Relaxed structures: Cmcm KCuO2(110) on F-43m GaAs(110)

2 cells of KCuO2(110) on 3 of GaAs(110), with [001] along [001]; the film is strained by +4.5% and −3.1% in the plane and +0.7% along its normal. The learned potential PET-MAD placed the film on the substrate, for up to three pairs of terminations. DFT then relaxed up to 6 Å on each side of the interface, with the rest of the substrate held and the rest of the film rigid, and the same atoms of each slab alone.

The interface (36 As, 24 Cu, 36 Ga, 24 K and 48 O atoms), relaxed in r2SCAN+rVV10:
168
Lattice="0 5.6497 0 -11.9848 0 0 0 0 60.48" pbc="T T F"
As -7.998 1.229 6.741
As -4.003 1.229 6.741
As -0.008 1.229 6.741
Ga -9.995 2.421 7.41
Ga -6 2.421 7.41
Ga -2.005 2.421 7.41
Ga -7.991 0.015 8.895
Ga -3.996 0.015 8.895
Ga -0.001 0.015 8.895
As -9.99 4.246 8.995
As -5.995 4.246 8.995
As -2 4.246 8.995
As -7.991 1.387 10.961
As -3.996 1.387 10.961
As -0.001 1.387 10.961
Ga -9.987 2.811 10.992
Ga -5.992 2.811 10.992
Ga -1.998 2.811 10.992
Ga -7.99 0 12.974
Ga -3.995 0 12.974
Ga 0 0 12.974
As -9.987 4.237 12.974
As -5.992 4.237 12.974
As -1.997 4.237 12.974
As -7.99 1.412 14.971
As -3.995 1.412 14.971
As 0 1.412 14.971
Ga -9.987 2.825 14.971
Ga -5.992 2.825 14.971
Ga -1.997 2.825 14.971
Ga -7.99 0 16.969
Ga -3.995 0 16.969
Ga 0 0 16.969
As -9.987 4.237 16.969
As -5.992 4.237 16.969
As -1.997 4.237 16.969
As -7.99 1.412 18.966
As -3.995 1.412 18.966
As 0 1.412 18.966
Ga -9.987 2.825 18.966
Ga -5.992 2.825 18.966
Ga -1.997 2.825 18.966
Ga -7.99 0 20.964
Ga -3.995 0 20.964
Ga 0 0 20.964
As -9.987 4.237 20.964
As -5.992 4.237 20.964
As -1.997 4.237 20.964
As -7.99 1.412 22.961
As -3.995 1.412 22.961
As 0 1.412 22.961
Ga -9.987 2.825 22.961
Ga -5.992 2.825 22.961
Ga -1.997 2.825 22.961
As -1.993 4.235 24.946
Ga -11.962 5.63 24.931
Ga -4.007 5.626 24.925
Ga -7.987 0.032 25.014
As -9.96 4.221 24.975
As -6.011 4.221 24.974
As -4.002 1.439 26.901
As -11.965 1.456 26.903
Ga -6.029 2.843 27.018
Ga -1.994 2.835 26.961
Ga -9.936 2.866 27.037
As -7.984 1.378 27.102
Ga -3.953 5.199 28.381
Ga -0.052 5.238 28.404
Ga -7.946 5.434 29.046
As -1.991 4.032 29.117
As -10.037 4.144 29.124
As -5.904 4.059 29.135
O -8.086 0.298 30.926
K -10.452 1.583 30.988
K -4.189 1.723 31.085
O -8.254 3.126 31.308
Cu -7.222 1.715 31.833
Cu -7.17 4.522 31.827
O -2.387 0.176 32.188
O -2.399 3.013 32.336
Cu -1.249 1.591 32.423
Cu -1.212 4.416 32.413
O -6.201 0.316 32.472
O -0.048 0.198 32.587
O -0.06 2.979 32.648
O -6.337 3.092 32.65
K -9.978 4.375 33.306
K -4.226 4.483 33.471
K -5.894 1.611 34.937
K -11.855 1.593 35.069
O -9.785 0.153 35.721
O -9.789 3.041 35.733
O -3.827 0.161 35.792
O -3.826 3.038 35.793
Cu -8.745 1.595 36.216
Cu -2.752 1.595 36.216
Cu -8.682 4.424 36.226
Cu -2.689 4.424 36.226
O -7.63 0.224 36.701
O -1.638 0.224 36.701
O -7.635 2.992 36.705
O -1.643 2.992 36.705
K -11.543 4.416 37.433
K -5.55 4.416 37.433
K -7.333 1.6 39.067
K -1.341 1.6 39.067
O -11.247 0.146 39.796
O -5.255 0.146 39.796
O -11.24 3.028 39.794
O -5.248 3.028 39.794
Cu -10.195 1.595 40.276
Cu -4.203 1.595 40.276
Cu -10.132 4.424 40.286
Cu -4.14 4.424 40.286
O -9.081 0.224 40.761
O -3.088 0.224 40.761
O -9.086 2.992 40.764
O -3.093 2.992 40.764
K -7.001 4.416 41.492
K -1.008 4.416 41.492
K -8.784 1.6 43.126
K -2.791 1.6 43.126
O -6.705 0.146 43.855
O -0.713 0.146 43.855
O -6.699 3.028 43.853
O -0.706 3.028 43.853
Cu -11.646 1.595 44.336
Cu -5.653 1.595 44.336
Cu -11.583 4.424 44.345
Cu -5.59 4.424 44.345
O -10.531 0.224 44.82
O -4.539 0.224 44.82
O -10.536 2.992 44.824
O -4.544 2.992 44.824
K -8.451 4.416 45.552
K -2.459 4.416 45.552
K -10.234 1.6 47.186
K -4.242 1.6 47.186
O -8.156 0.146 47.915
O -2.163 0.146 47.915
O -8.149 3.028 47.913
O -2.157 3.028 47.913
Cu -7.104 1.595 48.395
Cu -1.111 1.595 48.395
Cu -7.041 4.424 48.405
Cu -1.049 4.424 48.405
O -11.982 0.224 48.88
O -5.989 0.224 48.88
O -5.994 2.992 48.883
O -0.002 2.992 48.883
K -9.916 4.426 49.67
K -3.924 4.426 49.67
K -11.788 1.602 51.253
K -5.796 1.602 51.253
O -9.772 0.172 52.184
O -3.779 0.172 52.184
O -9.772 3.031 52.185
O -3.78 3.031 52.185
Cu -8.616 4.427 52.529
Cu -2.624 4.427 52.529
Cu -8.662 1.602 52.553
Cu -2.67 1.602 52.553
O -7.512 0.211 52.871
O -1.519 0.211 52.871
O -7.513 2.994 52.875
O -1.52 2.994 52.875
K -11.537 4.423 53.698
K -5.545 4.423 53.698

The strained slab of Cmcm KCuO2(110) alone (24 Cu, 24 K and 48 O atoms), relaxed in r2SCAN+rVV10:
96
Lattice="0 5.6497 0 -11.9848 0 0 0 0 35.84" pbc="T T F"
K -10.261 1.594 6.577
K -4.267 1.594 6.576
O -8.318 0.165 7.396
O -2.326 0.164 7.399
O -8.318 3.025 7.396
O -2.325 3.024 7.399
Cu -7.21 1.595 7.721
Cu -1.217 1.594 7.724
Cu -7.161 4.42 7.706
Cu -1.169 4.419 7.709
O -6.046 0.207 8.053
O -0.053 0.207 8.056
O -6.046 2.983 8.053
O -0.054 2.982 8.056
K -10.034 4.418 8.98
K -4.044 4.419 8.981
K -11.875 1.593 10.562
K -5.883 1.593 10.56
O -9.818 0.152 11.365
O -3.826 0.152 11.365
O -9.817 3.033 11.365
O -3.825 3.033 11.365
Cu -8.762 1.59 11.83
Cu -2.769 1.59 11.83
Cu -8.699 4.419 11.84
Cu -2.707 4.419 11.84
O -7.647 0.219 12.315
O -1.655 0.219 12.315
O -7.652 2.986 12.318
O -1.66 2.986 12.318
K -11.56 4.41 13.046
K -5.567 4.41 13.046
K -7.35 1.595 14.68
K -1.358 1.595 14.68
O -11.264 0.141 15.409
O -5.272 0.141 15.409
O -11.258 3.023 15.407
O -5.265 3.023 15.407
Cu -10.212 1.59 15.89
Cu -4.22 1.59 15.89
Cu -10.15 4.419 15.899
Cu -4.157 4.419 15.899
O -9.098 0.219 16.374
O -3.106 0.219 16.374
O -9.103 2.986 16.378
O -3.111 2.986 16.378
K -7.018 4.41 17.106
K -1.026 4.41 17.106
K -8.801 1.595 18.74
K -2.809 1.595 18.74
O -6.722 0.141 19.469
O -0.73 0.141 19.469
O -6.716 3.023 19.467
O -0.724 3.023 19.467
Cu -11.663 1.59 19.949
Cu -5.67 1.59 19.949
Cu -11.6 4.419 19.959
Cu -5.608 4.419 19.959
O -10.548 0.219 20.434
O -4.556 0.219 20.434
O -10.553 2.986 20.437
O -4.561 2.986 20.437
K -8.469 4.41 21.166
K -2.476 4.41 21.166
K -10.252 1.595 22.799
K -4.259 1.595 22.799
O -8.173 0.141 23.528
O -2.18 0.141 23.528
O -8.166 3.023 23.526
O -2.174 3.023 23.526
Cu -7.121 1.59 24.009
Cu -1.129 1.59 24.009
Cu -7.058 4.419 24.018
Cu -1.066 4.419 24.018
O -6.007 0.219 24.493
O -0.014 0.219 24.493
O -6.012 2.986 24.497
O -0.019 2.986 24.497
K -9.934 4.421 25.284
K -3.941 4.421 25.284
K -11.805 1.597 26.867
K -5.813 1.597 26.867
O -9.789 0.166 27.798
O -3.797 0.166 27.798
O -9.79 3.026 27.799
O -3.797 3.026 27.799
Cu -8.633 4.422 28.143
Cu -2.641 4.422 28.143
Cu -8.679 1.597 28.167
Cu -2.687 1.597 28.167
O -7.529 0.206 28.484
O -1.537 0.206 28.484
O -7.53 2.989 28.488
O -1.538 2.989 28.488
K -11.554 4.417 29.311
K -5.562 4.417 29.311
